Relaxed structures from a DFT study of these cases:
- SiCl4 adsorbed on amorphous Si2N2O with 1.7 NH2, 3.4 OH and 3.4 NH per nm²
- the reaction N-H* + SiCl4 → N-SiCl3* + HCl on amorphous Si2N2O with 1.7 NH2, 3.4 OH and 3.4 NH per nm²
- the reaction O-H* + SiCl4 → O-SiCl3* + HCl on amorphous Si2N2O with 1.7 NH2, 3.4 OH and 3.4 NH per nm²
- the reaction SiCl4 → SiCl3* + Cl* on amorphous Si2N2O with 1.7 NH2, 3.4 OH and 3.4 NH per nm²

They can include metastable forms and reference structures, such as a clean host or a free molecule. Learned potentials proposed many of the starting structures, and made any amorphous part.

A slab (Cl3H23N38O18Si36), relaxed in r2SCAN+rVV10 with the first 43 atoms held:
118
Lattice="10.922 0 0 0.0679 10.7905 0 0 0 30" pbc="T T F"
H 0.708 9.594 6
H 10.115 7.177 6.79
N 0.896 10.101 6.853
H 7.609 5.787 6.981
H 4.85 7.588 7.139
H 3.106 3.447 7.18
H 0.412 4.178 7.151
H 6.426 8.573 7.281
H 3.903 5.499 7.486
H 7.761 3.693 7.649
O 9.733 1.228 7.785
H 4.053 0.94 7.923
N 7.094 8.241 7.956
Si 10.594 10.637 7.956
N 2.712 3.195 8.079
Si 4.576 6.609 8.206
Si 7.427 6.565 8.23
Si 10.137 7.73 8.165
N 9.49 9.339 8.226
N 7.232 0.273 8.261
Si 1.631 9.395 8.302
H 3.095 9.39 8.338
N 7.762 3.069 8.437
Si 1.142 3.917 8.402
H 6.286 0.528 8.525
Si 8.35 1.501 8.583
N 0.922 7.84 8.628
Si 3.59 1.934 8.909
Si 7.85 9.495 8.861
N 6.018 6.035 9.082
N 8.939 6.819 9.06
N 0.775 10.541 9.269
N 3.588 7.161 9.469
O 0.424 2.97 9.571
N 1.164 5.246 9.554
Si 1.85 6.815 9.665
O 4.874 2.335 9.835
O 2.588 1.441 10.069
Si 8.107 3.356 10.133
N 8.503 1.684 10.305
N 9.365 4.446 10.44
Si 9.002 6.091 10.548
Si 0.161 4.258 10.594
Si 1.455 0.444 10.606
N 7.651 9.66 10.618
Si 6.163 5.469 10.731
N 6.686 3.829 10.955
Si 3.834 7.184 11.186
Si 7.764 0.54 11.26
Si 5.565 2.566 11.291
O 10.338 6.607 11.286
N 2.102 7.261 11.345
O 2.449 10.04 11.267
N 7.524 6.313 11.391
O 4.8 5.902 11.503
N 0.428 1.045 11.882
N 6.267 1.109 11.981
O 4.387 8.392 12.128
Si 1.797 8.787 12.057
N 0.127 9.113 12.057
O 4.588 3.364 12.29
N 0.428 4.02 12.318
Si 7.963 9.214 12.329
Si 10.429 7.642 12.544
N 8.796 10.734 12.543
Si 10.466 10.617 12.678
Si 0.832 2.418 12.867
Si 8.016 6.419 13.03
N 8.834 7.92 12.974
N 2.45 2.225 13.328
Si 5.929 0.187 13.475
N 6.649 9.334 13.451
Si 3.677 3.373 13.598
Si 3.963 8.988 13.643
Si 10.755 5.074 13.704
N 8.995 5.157 13.736
N 0.369 6.745 13.695
N 2.291 8.695 13.709
N 4.314 10.685 13.768
O 3.183 4.823 14.099
O 10.899 2.147 14.259
N 6.904 6.462 14.306
O 10.734 10.468 14.302
Si 3.245 1.132 14.424
O 6.602 1.02 14.721
Si 6.399 8.075 14.686
O 6.734 3.753 14.803
Si 1.369 7.679 14.774
N 4.366 2.426 14.88
N 4.734 8.171 14.91
Si 7.732 5.031 14.969
N 0.622 4.572 15.142
Si 0.332 0.88 15.228
H 4.191 7.421 15.338
Si 6.018 2.399 15.37
N 2.015 0.683 15.527
Si 2.255 5.018 15.461
H 10.781 9.096 15.532
H 0.313 3.719 15.58
N 2.357 6.687 15.768
O 0.499 8.475 15.904
O 7.171 8.477 16.1
H 2.285 10.769 16.228
H 3.343 3.386 16.458
N 8.29 5.086 16.554
H 9.542 0.944 16.654
O 10.504 0.972 16.658
O 2.835 4.17 16.719
H 2.259 6.937 16.746
H 9.115 5.61 16.803
N 6.353 2.347 17.04
H 8.11 4.32 17.184
H 6.245 1.465 17.519
H 6.014 3.099 17.624
Si 6.717 8.324 17.626
Cl 5.517 6.705 17.925
Cl 5.621 9.945 18.224
Cl 8.365 8.199 18.789

A slab (Cl3H23N38O18Si36), relaxed in r2SCAN+rVV10 with the first 43 atoms held:
118
Lattice="10.922 0 0 0.0679 10.7905 0 0 0 30" pbc="T T F"
H 0.708 9.594 6
H 10.115 7.177 6.79
N 0.896 10.101 6.853
H 7.608 5.787 6.981
H 4.85 7.588 7.139
H 3.106 3.447 7.18
H 0.412 4.178 7.15
H 6.426 8.573 7.28
H 3.903 5.499 7.486
H 7.761 3.693 7.649
O 9.733 1.228 7.785
H 4.053 0.94 7.923
N 7.094 8.241 7.956
Si 10.594 10.637 7.956
N 2.712 3.195 8.079
Si 4.576 6.609 8.206
Si 7.427 6.565 8.23
Si 10.137 7.73 8.165
N 9.49 9.339 8.226
N 7.232 0.273 8.261
Si 1.631 9.395 8.302
H 3.095 9.39 8.338
N 7.762 3.068 8.437
Si 1.142 3.917 8.402
H 6.286 0.528 8.525
Si 8.35 1.5 8.583
N 0.922 7.84 8.628
Si 3.59 1.934 8.909
Si 7.85 9.495 8.861
N 6.018 6.035 9.082
N 8.939 6.819 9.06
N 0.775 10.541 9.269
N 3.588 7.161 9.469
O 0.424 2.97 9.571
N 1.164 5.246 9.554
Si 1.85 6.815 9.665
O 4.874 2.335 9.835
O 2.588 1.441 10.069
Si 8.107 3.356 10.133
N 8.503 1.684 10.305
N 9.365 4.446 10.44
Si 9.002 6.091 10.548
Si 0.161 4.258 10.594
Si 1.455 0.444 10.607
N 7.652 9.66 10.615
Si 6.164 5.47 10.733
N 6.687 3.83 10.954
Si 3.833 7.183 11.184
Si 7.764 0.54 11.26
Si 5.566 2.568 11.291
O 10.339 6.61 11.284
N 2.101 7.261 11.345
O 2.45 10.041 11.267
N 7.525 6.314 11.396
O 4.801 5.904 11.505
N 0.429 1.043 11.885
N 6.267 1.112 11.983
O 4.385 8.395 12.121
Si 1.8 8.788 12.058
N 0.131 9.115 12.066
O 4.586 3.369 12.284
N 0.43 4.019 12.317
Si 7.964 9.211 12.323
Si 10.433 7.641 12.545
N 8.795 10.732 12.541
Si 10.464 10.618 12.684
Si 0.836 2.418 12.867
Si 8.025 6.42 13.036
N 8.838 7.922 12.974
N 2.455 2.223 13.325
N 6.644 9.329 13.435
Si 5.93 0.182 13.472
Si 3.681 3.371 13.596
Si 3.967 8.981 13.64
Si 10.757 5.071 13.705
N 8.999 5.155 13.739
N 0.373 6.741 13.694
N 2.296 8.69 13.71
N 4.317 10.677 13.767
O 3.187 4.82 14.102
O 10.904 2.15 14.259
N 6.923 6.471 14.324
O 10.718 10.475 14.314
Si 3.25 1.127 14.418
O 6.605 1.001 14.729
O 6.751 3.733 14.744
Si 6.403 8.081 14.683
Si 1.373 7.674 14.773
N 4.376 2.419 14.87
N 4.739 8.147 14.895
Si 7.725 5.021 14.965
N 0.625 4.568 15.141
Si 0.335 0.885 15.232
H 4.192 7.402 15.326
Si 6.031 2.399 15.353
N 2.02 0.678 15.518
Si 2.257 5.011 15.462
H 10.798 9.107 15.512
H 0.31 3.72 15.585
N 2.359 6.682 15.771
O 0.499 8.475 15.897
O 7.174 8.55 16.074
H 2.285 10.758 16.213
H 3.352 3.382 16.461
N 8.203 5.048 16.576
H 9.577 0.85 16.706
O 10.528 0.99 16.669
O 2.835 4.161 16.719
H 2.241 6.927 16.748
H 8.921 5.675 16.902
N 6.378 2.414 17.023
H 8.158 4.196 17.116
H 6.097 3.232 17.547
H 6.186 1.583 17.564
Si 6.786 8.964 17.563
Cl 5.094 10.111 17.653
Cl 8.314 10.043 18.352
Cl 6.455 7.339 18.725

A slab (Cl4H24N38O18Si36), relaxed in r2SCAN+rVV10 with the first 43 atoms held:
120
Lattice="10.922 0 0 0.0679 10.7905 0 0 0 30" pbc="T T F"
H 0.708 9.594 6
H 10.115 7.177 6.79
N 0.896 10.101 6.853
H 7.609 5.787 6.981
H 4.85 7.588 7.139
H 3.106 3.447 7.18
H 0.412 4.178 7.151
H 6.426 8.573 7.281
H 3.903 5.499 7.486
H 7.761 3.693 7.649
O 9.733 1.228 7.785
H 4.053 0.94 7.923
N 7.094 8.241 7.956
Si 10.594 10.637 7.956
N 2.712 3.195 8.079
Si 4.576 6.609 8.206
Si 7.427 6.565 8.23
Si 10.137 7.73 8.165
N 9.49 9.339 8.226
N 7.232 0.273 8.261
Si 1.631 9.395 8.302
H 3.095 9.39 8.338
N 7.762 3.069 8.437
Si 1.142 3.917 8.402
H 6.286 0.528 8.525
Si 8.35 1.501 8.583
N 0.922 7.84 8.628
Si 3.59 1.934 8.909
Si 7.85 9.495 8.861
N 6.018 6.035 9.082
N 8.939 6.819 9.06
N 0.775 10.541 9.269
N 3.588 7.161 9.469
O 0.424 2.97 9.571
N 1.164 5.246 9.554
Si 1.85 6.815 9.665
O 4.874 2.335 9.835
O 2.588 1.441 10.069
Si 8.107 3.356 10.133
N 8.503 1.684 10.305
N 9.365 4.446 10.44
Si 9.002 6.091 10.548
Si 0.161 4.258 10.594
Si 1.459 0.439 10.607
N 7.648 9.66 10.612
Si 6.168 5.471 10.732
N 6.686 3.83 10.953
Si 3.832 7.175 11.189
Si 7.762 0.54 11.257
Si 5.563 2.573 11.291
O 10.341 6.605 11.286
N 2.101 7.255 11.347
O 2.454 10.035 11.269
N 7.529 6.315 11.391
O 4.801 5.897 11.501
N 0.431 1.038 11.884
N 6.262 1.111 11.972
Si 1.806 8.782 12.064
N 0.137 9.111 12.062
O 4.377 8.37 12.152
O 4.579 3.374 12.284
N 0.409 4.014 12.326
Si 7.962 9.208 12.316
Si 10.432 7.642 12.543
N 8.795 10.729 12.535
Si 10.462 10.611 12.677
Si 0.835 2.413 12.861
Si 8.033 6.415 13.033
N 8.839 7.925 12.968
N 2.452 2.227 13.325
Si 5.917 0.169 13.446
N 6.635 9.325 13.417
Si 3.678 3.375 13.6
Si 10.707 5.08 13.701
N 0.359 6.738 13.7
N 2.289 8.679 13.722
Si 3.959 8.977 13.664
N 4.304 10.677 13.743
N 8.956 5.175 13.792
O 3.153 4.808 14.117
O 10.917 2.136 14.268
N 6.88 6.502 14.258
O 10.718 10.466 14.308
Si 3.255 1.129 14.41
O 6.82 3.64 14.619
O 6.596 0.957 14.714
Si 6.406 8.106 14.685
Si 1.356 7.668 14.781
N 4.386 2.418 14.864
Si 7.529 5.053 15.019
N 4.748 8.216 14.96
Si 0.349 0.86 15.232
N 0.558 4.561 15.16
Si 6.049 2.372 15.31
H 0.431 3.575 15.352
H 4.253 7.447 15.407
N 2.031 0.666 15.508
Si 2.214 5 15.471
H 10.784 9.108 15.479
N 2.314 6.664 15.786
O 0.471 8.479 15.891
O 7.289 8.531 16.027
H 9.681 4.588 16.172
H 2.309 10.772 16.226
N 8.688 4.646 16.447
H 3.418 3.458 16.49
H 9.64 0.65 16.75
O 10.541 0.978 16.666
O 2.707 4.077 16.707
H 8.357 3.75 16.828
Cl 6.011 5.483 16.766
H 2.248 6.92 16.764
N 6.459 2.375 16.97
H 8.595 5.336 17.194
H 6.421 1.493 17.461
H 6.077 3.122 17.535
Si 7.284 8.667 17.609
Cl 8.083 10.477 18.145
Cl 5.442 8.599 18.438
Cl 8.526 7.32 18.511
